Relaxed structures: P42/mnm MgF2(110) on F-43m InSb(110)

3 cells of MgF2(110) on 2 of InSb(110), with [1-10] along [001]; the film is strained by +1.7% and +0.6% in the plane and −0.4% along its normal. The learned potential PET-MAD placed the film on the substrate, for up to three pairs of terminations. DFT then relaxed up to 6 Å on each side of the interface, with the rest of the substrate held and the rest of the film rigid, and the same atoms of each slab alone.

The strained slab of P42/mnm MgF2(110) alone (72 F and 36 Mg atoms), relaxed in r2SCAN+rVV10:
108
Lattice="0 6.5275 0 -9.2313 0 0 0 0 32" pbc="T T F"
F -6.92 5.498 6.61
F -3.843 5.498 6.61
F -0.766 5.498 6.61
Mg -8.459 5.497 7.728
Mg -5.382 5.497 7.728
Mg -2.305 5.497 7.728
F -8.459 1.006 7.794
F -5.382 1.006 7.794
F -2.305 1.006 7.794
F -8.459 3.461 7.792
F -5.382 3.461 7.792
F -2.305 3.461 7.792
Mg -6.921 2.234 7.984
Mg -3.844 2.234 7.984
Mg -0.766 2.234 7.984
F -6.92 5.497 9.145
F -3.843 5.497 9.144
F -0.766 5.497 9.145
F -6.92 2.235 9.896
F -3.843 2.235 9.896
F -0.766 2.235 9.896
F -8.459 0.261 11.146
F -5.381 0.261 11.146
F -2.304 0.261 11.146
F -8.458 4.207 11.146
F -5.381 4.207 11.146
F -2.304 4.207 11.146
Mg -6.92 5.498 11.108
Mg -3.843 5.498 11.108
Mg -0.766 5.498 11.108
Mg -8.458 2.234 11.183
Mg -5.381 2.234 11.183
Mg -2.304 2.234 11.183
F -6.92 2.234 12.425
F -3.843 2.234 12.425
F -0.765 2.234 12.425
F -6.92 5.497 13.116
F -3.843 5.497 13.116
F -0.766 5.497 13.116
F -8.458 0.951 14.386
F -5.381 0.951 14.386
F -2.304 0.951 14.386
Mg -6.92 2.234 14.386
Mg -3.843 2.234 14.386
Mg -0.766 2.234 14.386
F -8.459 3.517 14.386
F -5.381 3.517 14.386
F -2.304 3.517 14.386
Mg -8.458 5.497 14.386
Mg -5.381 5.497 14.386
Mg -2.304 5.497 14.386
F -6.92 5.497 15.656
F -3.843 5.497 15.656
F -0.765 5.497 15.656
F -6.92 2.233 16.347
F -3.843 2.233 16.347
F -0.766 2.233 16.347
F -8.459 0.253 17.616
F -5.381 0.253 17.616
F -2.304 0.253 17.616
Mg -8.458 2.234 17.617
Mg -5.381 2.234 17.617
Mg -2.304 2.234 17.617
F -8.458 4.214 17.617
F -5.381 4.214 17.617
F -2.304 4.214 17.617
Mg -6.92 5.497 17.616
Mg -3.843 5.497 17.616
Mg -0.766 5.497 17.616
F -6.92 2.234 18.886
F -3.843 2.234 18.886
F -0.765 2.234 18.886
F -6.92 5.497 19.577
F -3.843 5.497 19.577
F -0.766 5.497 19.577
Mg -8.458 5.499 20.816
Mg -5.381 5.499 20.816
Mg -2.304 5.499 20.816
F -8.457 0.943 20.858
F -5.38 0.943 20.858
F -2.303 0.943 20.858
Mg -6.92 2.234 20.894
Mg -3.842 2.234 20.894
Mg -0.765 2.234 20.894
F -8.458 3.527 20.861
F -5.38 3.527 20.861
F -2.303 3.527 20.861
F -6.92 5.501 22.102
F -3.843 5.501 22.102
F -0.766 5.501 22.102
F -6.923 2.23 22.86
F -3.846 2.23 22.86
F -0.768 2.23 22.86
Mg -6.918 5.498 24.01
Mg -3.841 5.498 24.01
Mg -0.763 5.498 24.01
F -8.456 0.197 24.218
F -5.379 0.197 24.218
F -2.301 0.197 24.218
F -8.456 4.271 24.213
F -5.379 4.271 24.213
F -2.302 4.271 24.213
Mg -8.461 2.234 24.259
Mg -5.383 2.234 24.259
Mg -2.306 2.234 24.259
F -6.923 2.235 25.392
F -3.846 2.235 25.392
F -0.769 2.235 25.392
